Relaxed structures from a DFT study of CH3C adsorbed on Ni-terminated δ-Ni2Si(100) (axes b < a < c)

They can include metastable forms and reference structures, such as a clean host or a free molecule. Learned potentials proposed many of the starting structures, and made any amorphous part.

A slab (C2H3Ni48Si24), relaxed in rev-vdW-DF2 with the first 32 atoms held:
77
Lattice="10.2355 0 0 -0.551 10.2207 0 0 0 22.5" pbc="T T F"
Ni 0.311 1.679 6
Ni 7.85 4.234 6
Ni 5.154 6.789 6
Ni 2.457 9.344 6
Ni 4.737 0.949 6.646
Ni 2.041 3.504 6.646
Ni 9.58 6.059 6.646
Ni 6.883 8.614 6.646
Si 9.008 0.055 6.872
Si 6.311 2.61 6.872
Si 3.615 5.165 6.872
Si 0.918 7.72 6.872
Si 2.542 1.332 7.232
Si -0.155 3.887 7.232
Si 7.384 6.443 7.232
Si 4.687 8.998 7.232
Ni 8.507 2.226 7.459
Ni 5.81 4.782 7.459
Ni 3.114 7.337 7.459
Ni 0.417 9.892 7.459
Ni 6.777 0.401 8.104
Ni 4.081 2.956 8.104
Ni 1.384 5.511 8.104
Ni 8.923 8.067 8.104
Ni 0.762 2.154 8.508
Ni 8.3 4.709 8.508
Ni 5.604 7.264 8.508
Ni 2.907 9.819 8.508
Ni 9.268 0.329 9.154
Ni 6.571 2.884 9.154
Ni 3.874 5.439 9.154
Ni 1.178 7.994 9.154
Si 4.995 1.228 9.342
Si 2.299 3.777 9.334
Si 9.839 6.332 9.354
Si 7.15 8.891 9.395
Si 8.735 2.477 9.77
Si 6.035 5.026 9.777
Si 3.343 7.574 9.778
Si 0.659 10.139 9.765
Ni 2.78 1.583 9.94
Ni 0.081 4.135 9.941
Ni 7.616 6.704 9.937
Ni 4.934 9.249 9.91
Ni 4.505 3.411 10.541
Ni 1.816 5.955 10.54
Ni 9.342 8.538 10.541
Ni 7.209 0.83 10.581
Ni 7.874 4.299 11.022
Ni 5.173 6.814 11.042
Ni 2.521 9.379 11.021
Ni 0.351 1.712 11.064
Ni 4.715 0.946 11.582
Ni 2.031 3.492 11.563
Ni 9.568 6.031 11.588
Ni 6.817 8.543 11.687
Si 9.058 0.093 12.063
Ni 8.455 2.263 12.187
Ni 5.776 4.754 12.24
Si 7.388 6.358 12.244
Ni 3.073 7.306 12.243
Si 4.597 8.989 12.19
Ni 0.463 9.829 12.202
Si 2.518 1.337 12.269
Si 6.211 2.553 12.265
Si -0.148 3.865 12.273
Si 3.548 5.101 12.271
Si 0.845 7.606 12.265
Ni 6.718 0.352 12.942
Ni 4.022 2.937 12.919
Ni 1.363 5.45 12.923
Ni 8.85 8.021 12.924
C 7.608 9.351 13.434
H 6.68 0.106 14.776
C 7.013 9.578 14.79
H 6.582 8.659 15.214
H 7.732 10.027 15.491

A slab (C2H3Ni48Si24), relaxed in rev-vdW-DF2 with the first 32 atoms held:
77
Lattice="10.2355 0 0 -0.551 10.2207 0 0 0 22.5" pbc="T T F"
Ni 0.311 1.679 6
Ni 7.85 4.234 6
Ni 5.154 6.789 6
Ni 2.457 9.344 6
Ni 4.737 0.949 6.646
Ni 2.041 3.504 6.646
Ni 9.58 6.059 6.646
Ni 6.883 8.614 6.646
Si 9.008 0.055 6.872
Si 6.311 2.61 6.872
Si 3.615 5.165 6.872
Si 0.918 7.72 6.872
Si 2.542 1.332 7.232
Si -0.155 3.887 7.232
Si 7.384 6.443 7.232
Si 4.687 8.998 7.232
Ni 8.507 2.226 7.459
Ni 5.81 4.782 7.459
Ni 3.114 7.337 7.459
Ni 0.417 9.892 7.459
Ni 6.777 0.401 8.104
Ni 4.081 2.956 8.104
Ni 1.384 5.511 8.104
Ni 8.923 8.067 8.104
Ni 0.762 2.154 8.508
Ni 8.3 4.709 8.508
Ni 5.604 7.264 8.508
Ni 2.907 9.819 8.508
Ni 9.268 0.329 9.154
Ni 6.571 2.884 9.154
Ni 3.874 5.439 9.154
Ni 1.178 7.994 9.154
Si 4.998 1.215 9.341
Si 2.3 3.775 9.336
Si 9.841 6.343 9.375
Si 7.138 8.892 9.352
Si 8.731 2.485 9.779
Si 6.058 5.019 9.781
Si 3.347 7.585 9.763
Si 0.648 10.131 9.795
Ni 2.775 1.569 9.928
Ni 0.093 4.162 9.924
Ni 7.621 6.693 9.935
Ni 4.913 9.241 9.944
Ni 7.193 0.858 10.541
Ni 4.525 3.37 10.526
Ni 9.322 8.521 10.538
Ni 1.827 6.006 10.565
Ni 0.334 1.763 11.009
Ni 7.954 4.325 11.049
Ni 5.137 6.791 11.051
Ni 2.442 9.268 11.104
Ni 4.676 0.883 11.567
Ni 2.015 3.466 11.559
Ni 9.642 6.086 11.634
Ni 6.814 8.562 11.572
Si 3.611 5.041 12.088
Si 8.86 0.001 12.229
Ni 8.471 2.228 12.215
Ni 5.84 4.715 12.203
Ni 0.305 9.94 12.193
Si 2.512 1.293 12.266
Si 6.224 2.492 12.264
Si -0.143 3.88 12.257
Si 7.381 6.42 12.258
Si 4.642 8.948 12.278
Ni 3.125 7.236 12.445
Si 0.823 7.764 12.38
Ni 6.698 0.34 12.903
Ni 4.04 2.895 12.88
Ni 8.82 8.081 12.903
Ni 1.478 5.442 12.976
C 1.792 7.115 13.817
C 1.98 7.401 15.265
H 2.157 8.479 15.431
H 2.839 6.848 15.679
H 1.086 7.119 15.846

A slab (C2H3Ni48Si24), relaxed in rev-vdW-DF2 with the first 32 atoms held:
77
Lattice="10.2355 0 0 -0.551 10.2207 0 0 0 22.5" pbc="T T F"
Ni 0.311 1.679 6
Ni 7.85 4.234 6
Ni 5.154 6.789 6
Ni 2.457 9.344 6
Ni 4.737 0.949 6.646
Ni 2.041 3.504 6.646
Ni 9.58 6.059 6.646
Ni 6.883 8.614 6.646
Si 9.008 0.055 6.872
Si 6.311 2.61 6.872
Si 3.615 5.165 6.872
Si 0.918 7.72 6.872
Si 2.542 1.332 7.232
Si -0.155 3.887 7.232
Si 7.384 6.443 7.232
Si 4.687 8.998 7.232
Ni 8.507 2.226 7.459
Ni 5.81 4.782 7.459
Ni 3.114 7.337 7.459
Ni 0.417 9.892 7.459
Ni 6.777 0.401 8.104
Ni 4.081 2.956 8.104
Ni 1.384 5.511 8.104
Ni 8.923 8.067 8.104
Ni 0.762 2.154 8.508
Ni 8.3 4.709 8.508
Ni 5.604 7.264 8.508
Ni 2.907 9.819 8.508
Ni 9.268 0.329 9.154
Ni 6.571 2.884 9.154
Ni 3.874 5.439 9.154
Ni 1.178 7.994 9.154
Si 9.838 6.332 9.334
Si 7.148 8.886 9.342
Si 4.999 1.23 9.395
Si 2.299 3.778 9.355
Si 8.744 2.467 9.77
Si 6.044 5.037 9.765
Si 3.338 7.578 9.778
Si 0.649 10.13 9.777
Ni 2.79 1.578 9.937
Ni 0.08 4.136 9.94
Ni 7.621 6.694 9.94
Ni 4.925 9.257 9.909
Ni 4.529 3.4 10.541
Ni 1.804 5.966 10.54
Ni 9.354 8.514 10.541
Ni 7.182 0.855 10.582
Ni 0.374 1.706 11.023
Ni 5.185 6.855 11.021
Ni 2.481 9.365 11.042
Ni 7.881 4.275 11.065
Ni 2.013 3.49 11.589
Ni 9.568 6.048 11.562
Ni 6.88 8.592 11.582
Ni 4.67 0.879 11.687
Si 6.347 2.662 12.065
Si 2.458 1.331 12.243
Ni 8.546 2.176 12.187
Ni 5.744 4.824 12.202
Ni 3.085 7.294 12.243
Si 4.682 8.907 12.189
Ni 0.391 9.856 12.24
Si -0.179 3.893 12.273
Si 3.503 5.085 12.266
Si 7.389 6.419 12.269
Si 0.857 7.65 12.271
Si 8.404 10.171 12.263
Ni 6.73 0.34 12.942
Ni 4.039 2.879 12.924
Ni 1.323 5.487 12.923
Ni 8.907 8.007 12.919
C 5.435 1.713 13.437
H 6.485 0.29 14.784
C 5.692 1.134 14.795
H 4.796 0.66 15.22
H 6.102 1.88 15.492

A slab (C2H3Ni48Si24), relaxed in rev-vdW-DF2 with the first 32 atoms held:
77
Lattice="10.2355 0 0 -0.551 10.2207 0 0 0 22.5" pbc="T T F"
Ni 0.311 1.679 6
Ni 7.85 4.234 6
Ni 5.154 6.789 6
Ni 2.457 9.344 6
Ni 4.737 0.949 6.646
Ni 2.041 3.504 6.646
Ni 9.58 6.059 6.646
Ni 6.883 8.614 6.646
Si 9.008 0.055 6.872
Si 6.311 2.61 6.872
Si 3.615 5.165 6.872
Si 0.918 7.72 6.872
Si 2.542 1.332 7.232
Si -0.155 3.887 7.232
Si 7.384 6.443 7.232
Si 4.687 8.998 7.232
Ni 8.507 2.226 7.459
Ni 5.81 4.782 7.459
Ni 3.114 7.337 7.459
Ni 0.417 9.892 7.459
Ni 6.777 0.401 8.104
Ni 4.081 2.956 8.104
Ni 1.384 5.511 8.104
Ni 8.923 8.067 8.104
Ni 0.762 2.154 8.508
Ni 8.3 4.709 8.508
Ni 5.604 7.264 8.508
Ni 2.907 9.819 8.508
Ni 9.268 0.329 9.154
Ni 6.571 2.884 9.154
Ni 3.874 5.439 9.154
Ni 1.178 7.994 9.154
Si 4.999 1.223 9.307
Si 2.306 3.784 9.344
Si 9.839 6.335 9.307
Si 7.147 8.892 9.387
Si 8.755 2.447 9.79
Si 6.04 5.024 9.786
Si 3.343 7.579 9.786
Si 0.624 10.151 9.79
Ni 2.773 1.584 9.911
Ni 0.084 4.131 9.911
Ni 7.619 6.688 9.925
Ni 4.92 9.246 9.925
Ni 7.215 0.838 10.544
Ni 4.5 3.407 10.529
Ni 1.811 5.954 10.529
Ni 9.336 8.527 10.544
Ni 5.195 6.833 11.029
Ni 0.393 1.765 11.133
Ni 7.873 4.197 11.071
Ni 2.42 9.365 11.07
Ni 4.717 0.929 11.516
Ni 9.561 6.038 11.516
Ni 2.057 3.521 11.58
Ni 6.825 8.553 11.627
Si 2.586 1.312 12.222
Si 6.269 2.559 12.173
Si -0.177 3.93 12.221
Ni 5.758 4.762 12.221
Si 7.382 6.363 12.24
Ni 3.097 7.283 12.221
Si 0.87 7.675 12.172
Si 4.608 8.991 12.24
Ni 8.533 2.138 12.274
Ni 0.328 9.914 12.274
Si 3.534 5.08 12.365
Si 8.214 10.018 12.585
Ni 6.63 0.389 12.918
Ni 4.084 2.894 12.901
Ni 1.321 5.511 12.901
Ni 8.919 7.919 12.918
C 10.032 1.135 13.039
C 0.197 1.561 14.444
H 0.958 2.36 14.406
H 0.624 0.721 15.015
H 9.57 1.949 15.011

A slab (C2H3Ni48Si24), relaxed in rev-vdW-DF2 with the first 32 atoms held:
77
Lattice="10.2355 0 0 -0.551 10.2207 0 0 0 22.5" pbc="T T F"
Ni 0.311 1.679 6
Ni 7.85 4.234 6
Ni 5.154 6.789 6
Ni 2.457 9.344 6
Ni 4.737 0.949 6.646
Ni 2.041 3.504 6.646
Ni 9.58 6.059 6.646
Ni 6.883 8.614 6.646
Si 9.008 0.055 6.872
Si 6.311 2.61 6.872
Si 3.615 5.165 6.872
Si 0.918 7.72 6.872
Si 2.542 1.332 7.232
Si -0.155 3.887 7.232
Si 7.384 6.443 7.232
Si 4.687 8.998 7.232
Ni 8.507 2.226 7.459
Ni 5.81 4.782 7.459
Ni 3.114 7.337 7.459
Ni 0.417 9.892 7.459
Ni 6.777 0.401 8.104
Ni 4.081 2.956 8.104
Ni 1.384 5.511 8.104
Ni 8.923 8.067 8.104
Ni 0.762 2.154 8.508
Ni 8.3 4.709 8.508
Ni 5.604 7.264 8.508
Ni 2.907 9.819 8.508
Ni 9.268 0.329 9.154
Ni 6.571 2.884 9.154
Ni 3.874 5.439 9.154
Ni 1.178 7.994 9.154
Si 9.837 6.329 9.347
Si 7.143 8.89 9.349
Si 4.993 1.226 9.369
Si 2.304 3.776 9.421
Si 8.738 2.465 9.785
Si 6.041 5.028 9.774
Si 3.338 7.587 9.78
Si 0.638 10.129 9.778
Ni 0.092 4.135 9.946
Ni 7.61 6.684 9.926
Ni 4.926 9.251 9.92
Ni 2.778 1.594 9.967
Ni 7.187 0.855 10.546
Ni 4.504 3.416 10.533
Ni 1.825 5.93 10.545
Ni 9.313 8.475 10.516
Ni 0.362 1.726 11.014
Ni 7.91 4.272 11.027
Ni 5.183 6.856 11.035
Ni 2.509 9.409 11.029
Ni 4.703 0.998 11.618
Ni 9.56 6.046 11.583
Ni 6.853 8.607 11.579
Ni 2.025 3.46 11.764
Si 3.595 5.205 12.127
Si 2.459 1.138 12.248
Ni 8.512 2.197 12.219
Ni 5.825 4.783 12.178
Ni 3.07 7.371 12.222
Ni 0.321 9.791 12.155
Si 6.301 2.569 12.267
Si -0.194 3.897 12.267
Si 7.372 6.448 12.262
Si 0.827 7.636 12.33
Si 4.665 9.032 12.255
Si 8.367 10.205 12.314
Ni 6.742 0.388 12.913
Ni 4.139 3.101 12.934
Ni 1.362 5.513 12.913
Ni 8.864 8.029 12.916
C 2.517 2.424 13.519
H 0.816 2.373 14.827
C 1.904 2.57 14.869
H 2.052 3.574 15.298
H 2.341 1.833 15.565
